Relaxed structures from a DFT study of gaseous H2Se; name: hydrogen selenide

They can include metastable forms and fragments. An ion may have rearranged or come apart. Learned potentials proposed many of the starting structures.

The neutral form of SeH2 (2 H and 1 Se atoms, singlet), relaxed in ωB97X-D3(BJ):
3
pbc="F F F"
Se 0.598 -0.296 0.121
H -0.573 -0.658 -0.677
H -0.025 0.954 0.556

The cation of SeH2 (2 H and 1 Se atoms, charge +1, doublet), relaxed in ωB97X-D3(BJ):
3
pbc="F F F"
Se 0.598 -0.308 0.127
H -0.585 -0.659 -0.688
H -0.012 0.968 0.56
